Relaxed crystal structures

LiMg2Te2I (Cmc21), relaxed in r2SCAN+rVV10:
{"group": "Cmc2_1", "cell": {"a": 4.545, "b": 23.585, "c": 7.412}, "sites": [["Mg", "4a", 0, 0.1059, 0], ["Mg", "4a", 0, 0.443, -0.0203], ["Li", "4a", 0, 0.7784, -0.0025], ["Te", "4a", 0, 0.1144, 0.3688], ["Te", "4a", 0, 0.4444, 0.3593], ["I", "4a", 0, 0.7793, 0.3755]]}

LiBaTeF (P4/nmm), relaxed in r2SCAN:
{"group": "P4/nmm", "origin": 2, "cell": {"a": 4.52, "c": 9.715}, "sites": [["F", "2a", 0.75, 0.25, 0], ["Li", "2b", 0.75, 0.25, 0.5], ["Ba", "2c", 0.25, 0.25, 0.1459], ["Te", "2c", 0.25, 0.25, 0.6706]]}

NaBaTeF (P4/nmm), relaxed in r2SCAN:
{"group": "P4/nmm", "origin": 2, "cell": {"a": 4.66, "c": 10.169}, "sites": [["F", "2a", 0.75, 0.25, 0], ["Na", "2b", 0.75, 0.25, 0.5], ["Ba", "2c", 0.25, 0.25, 0.1308], ["Te", "2c", 0.25, 0.25, 0.6979]]}

Na3LiBa4Te4F4 (P-42m), relaxed in r2SCAN+rVV10:
{"group": "P-42m", "cell": {"a": 6.522, "c": 9.96}, "sites": [["Li", "1a", 0, 0, 0], ["Na", "1d", 0.5, 0.5, 0], ["Na", "2e", 0.5, 0, 0], ["Te", "4n", 0.2414, 0.2414, 0.1932], ["Ba", "4n", 0.25, 0.25, 0.634], ["F", "1c", 0, 0, 0.5], ["F", "1b", 0.5, 0.5, 0.5], ["F", "2f", 0.5, 0, 0.5]]}

Na3Ba4AgTe4F4 (P-42m), relaxed in r2SCAN+rVV10:
{"group": "P-42m", "cell": {"a": 6.512, "c": 9.927}, "sites": [["Ag", "1a", 0, 0, 0], ["Na", "1d", 0.5, 0.5, 0], ["Na", "2e", 0.5, 0, 0], ["Te", "4n", 0.2434, 0.2434, 0.1947], ["Ba", "4n", 0.2491, 0.2491, 0.6352], ["F", "1c", 0, 0, 0.5], ["F", "1b", 0.5, 0.5, 0.5], ["F", "2f", 0.5, 0, 0.5]]}

Na9Ba10AgTe10F10 (P-4), relaxed in r2SCAN+rVV10:
{"group": "P-4", "cell": {"a": 10.343, "c": 10.013}, "sites": [["Ag", "1a", 0, 0, 0], ["Na", "1c", 0.5, 0.5, 0], ["Na", "4h", 0.3993, 0.8006, -0.0001], ["Na", "4h", 0.2958, 0.0985, 0.0001], ["Te", "4h", 0.194, 0.9028, 0.1948], ["Te", "4h", 0.5989, 0.7008, 0.1993], ["Te", "2g", 0, 0.5, 0.1988], ["Ba", "4h", 0.1987, 0.9005, 0.6346], ["Ba", "4h", 0.5996, 0.7012, 0.6307], ["Ba", "2g", 0, 0.5, 0.6315], ["F", "1b", 0, 0, 0.5], ["F", "1d", 0.5, 0.5, 0.5], ["F", "4h", 0.3983, 0.8008, 0.4989], ["F", "4h", 0.2994, 0.0993, 0.4997]]}

Na3Sr4AgTe4F4 (P-42m), relaxed in r2SCAN+rVV10:
{"group": "P-42m", "cell": {"a": 6.219, "c": 9.817}, "sites": [["Ag", "1a", 0, 0, 0], ["Na", "1d", 0.5, 0.5, 0], ["Na", "2e", 0.5, 0, 0], ["Te", "4n", 0.244, 0.244, 0.2058], ["Sr", "4n", 0.249, 0.249, 0.6259], ["F", "1c", 0, 0, 0.5], ["F", "1b", 0.5, 0.5, 0.5], ["F", "2f", 0.5, 0, 0.5]]}

KNa2Ba4AgTe4F4 (P-42m), relaxed in r2SCAN+rVV10:
{"group": "P-42m", "cell": {"a": 6.566, "c": 10.128}, "sites": [["Ag", "1a", 0, 0, 0], ["K", "1d", 0.5, 0.5, 0], ["Na", "2e", 0.5, 0, 0], ["Te", "4n", 0.2319, 0.2319, 0.2018], ["Ba", "4n", 0.2489, 0.2489, 0.6301], ["F", "1c", 0, 0, 0.5], ["F", "1b", 0.5, 0.5, 0.5], ["F", "2f", 0.5, 0, 0.5]]}

Na2LiBa4AgTe4F4 (P222), relaxed in r2SCAN+rVV10:
{"group": "P222", "cell": {"a": 6.46, "b": 6.493, "c": 9.814}, "sites": [["Ag", "1a", 0, 0, 0], ["Li", "1b", 0.5, 0, 0], ["Na", "1c", 0, 0.5, 0], ["Na", "1e", 0.5, 0.5, 0], ["Te", "4u", 0.2528, 0.2356, 0.1885], ["Ba", "4u", 0.2489, 0.2491, 0.6384], ["F", "1d", 0, 0, 0.5], ["F", "1f", 0.5, 0, 0.5], ["F", "1g", 0, 0.5, 0.5], ["F", "1h", 0.5, 0.5, 0.5]]}

Na3Ba4CuTe4F4 (P-42m), relaxed in r2SCAN+rVV10:
{"group": "P-42m", "cell": {"a": 6.494, "c": 9.807}, "sites": [["Cu", "1a", 0, 0, 0], ["Na", "1d", 0.5, 0.5, 0], ["Na", "2e", 0.5, 0, 0], ["Te", "4n", 0.2334, 0.2334, 0.1874], ["Ba", "4n", 0.2495, 0.2495, 0.6375], ["F", "1c", 0, 0, 0.5], ["F", "1b", 0.5, 0.5, 0.5], ["F", "2f", 0.5, 0, 0.5]]}

Na3Ba4AgTe3SeF4 (Cm), relaxed in r2SCAN+rVV10:
{"group": "Cm", "cell": {"a": 9.119, "b": 9.112, "c": 9.852, "beta": 89.62}, "sites": [["Ag", "2a", 0, 0, 0], ["Na", "2a", 0.4921, 0, 0.0041], ["Na", "4b", 0.2466, 0.2406, 0.0038], ["Se", "2a", 0.2421, 0, 0.188], ["Te", "2a", 0.7558, 0, 0.1902], ["Te", "4b", -0.0013, 0.2442, 0.8054], ["Ba", "2a", 0.2495, 0, 0.6319], ["Ba", "2a", 0.75, 0, 0.6328], ["Ba", "4b", 0.0021, 0.2477, 0.3545], ["F", "2a", 0.0013, 0, 0.494], ["F", "2a", 0.5001, 0, 0.4926], ["F", "4b", 0.2509, 0.2492, 0.4933]]}

Na2LiBa4AgTe4F4 (P222), relaxed in r2SCAN:
{"group": "P222", "cell": {"a": 6.483, "b": 6.515, "c": 9.951}, "sites": [["Ag", "1a", 0, 0, 0], ["Li", "1b", 0.5, 0, 0], ["Na", "1c", 0, 0.5, 0], ["Na", "1e", 0.5, 0.5, 0], ["Te", "4u", 0.2528, 0.2352, 0.1873], ["Ba", "4u", 0.249, 0.2489, 0.6381], ["F", "1d", 0, 0, 0.5], ["F", "1f", 0.5, 0, 0.5], ["F", "1g", 0, 0.5, 0.5], ["F", "1h", 0.5, 0.5, 0.5]]}

Na2LiBa4AgTe4F4 (P-4m2), relaxed in r2SCAN+rVV10:
{"group": "P-4m2", "cell": {"a": 4.582, "c": 19.578}, "sites": [["Ag", "1a", 0, 0, 0], ["Li", "1b", 0.5, 0.5, 0], ["Na", "1c", 0.5, 0.5, 0.5], ["Na", "1d", 0, 0, 0.5], ["Te", "2g", 0, 0.5, 0.0861], ["Te", "2g", 0, 0.5, 0.6034], ["Ba", "2g", 0, 0.5, 0.8302], ["Ba", "2g", 0, 0.5, 0.3083], ["F", "2e", 0, 0, 0.2388], ["F", "2f", 0.5, 0.5, 0.2395]]}

Na2LiBa4AgTe4F4 (P-4m2), relaxed in r2SCAN+rVV10:
{"group": "P-4m2", "cell": {"a": 4.535, "c": 19.292}, "sites": [["Ag", "1a", 0, 0, 0], ["Li", "1c", 0.5, 0.5, 0.5], ["Na", "2g", 0, 0.5, 0.2511], ["Te", "2g", 0, 0.5, 0.0854], ["Te", "2g", 0, 0.5, 0.4165], ["Ba", "2g", 0, 0.5, 0.8497], ["Ba", "2g", 0, 0.5, 0.6523], ["F", "2e", 0, 0, 0.2475], ["F", "2f", 0.5, 0.5, 0.2519]]}

Na4Li3Ba8AgTe8F8 (P-42m), relaxed in r2SCAN+rVV10:
{"group": "P-42m", "cell": {"a": 6.471, "c": 19.618}, "sites": [["Ag", "1a", 0, 0, 0], ["Li", "1d", 0.5, 0.5, 0], ["Li", "2e", 0.5, 0, 0], ["Na", "1c", 0, 0, 0.5], ["Na", "1b", 0.5, 0.5, 0.5], ["Na", "2f", 0.5, 0, 0.5], ["Te", "4n", 0.2547, 0.2547, 0.0842], ["Te", "4n", 0.2499, 0.2499, 0.6033], ["Ba", "4n", 0.2478, 0.2478, 0.8301], ["Ba", "4n", 0.2508, 0.2508, 0.3085], ["F", "2g", 0, 0, 0.2394], ["F", "2h", 0.5, 0.5, 0.2387], ["F", "4m", 0, 0.5, 0.2394]]}

Na4Li3Ba8AgTe8F8 (Pmm2), relaxed in r2SCAN+rVV10:
{"group": "Pmm2", "cell": {"a": 4.578, "b": 9.151, "c": 19.615}, "sites": [["Ag", "1a", 0, 0, -0.0002], ["Li", "1b", 0, 0.5, 0.0001], ["Li", "2h", 0.5, 0.2455, 0], ["Na", "1a", 0, 0, 0.5001], ["Na", "1b", 0, 0.5, 0.4997], ["Na", "2h", 0.5, 0.2502, 0.5], ["Te", "2g", 0, 0.2536, 0.0842], ["Te", "1c", 0.5, 0, 0.9129], ["Te", "1d", 0.5, 0.5, 0.9185], ["Te", "2g", 0, 0.25, 0.6033], ["Te", "1c", 0.5, 0, 0.3969], ["Te", "1d", 0.5, 0.5, 0.3964], ["Ba", "2g", 0, 0.2513, 0.8301], ["Ba", "1c", 0.5, 0, 0.1685], ["Ba", "1d", 0.5, 0.5, 0.1713], ["Ba", "2g", 0, 0.2488, 0.3084], ["Ba", "1c", 0.5, 0, 0.692], ["Ba", "1d", 0.5, 0.5, 0.6911], ["F", "1a", 0, 0, 0.2385], ["F", "1b", 0, 0.5, 0.2395], ["F", "2h", 0.5, 0.249, 0.2394], ["F", "1a", 0, 0, 0.7612], ["F", "1b", 0, 0.5, 0.7606], ["F", "2h", 0.5, 0.2511, 0.7606]]}

Na7Ba8AgTe8F8 (P-42m), relaxed in r2SCAN+rVV10:
{"group": "P-42m", "cell": {"a": 6.537, "c": 19.982}, "sites": [["Na", "1a", 0, 0, 0], ["Na", "1d", 0.5, 0.5, 0], ["Na", "2e", 0.5, 0, 0], ["Ag", "1c", 0, 0, 0.5], ["Na", "1b", 0.5, 0.5, 0.5], ["Na", "2f", 0.5, 0, 0.5], ["Te", "4n", 0.25, 0.25, 0.1006], ["Te", "4n", 0.2433, 0.2433, 0.5963], ["Ba", "4n", 0.2505, 0.2505, 0.8136], ["Ba", "4n", 0.2485, 0.2485, 0.3195], ["F", "2g", 0, 0, 0.2522], ["F", "2h", 0.5, 0.5, 0.254], ["F", "4m", 0, 0.5, 0.2527]]}
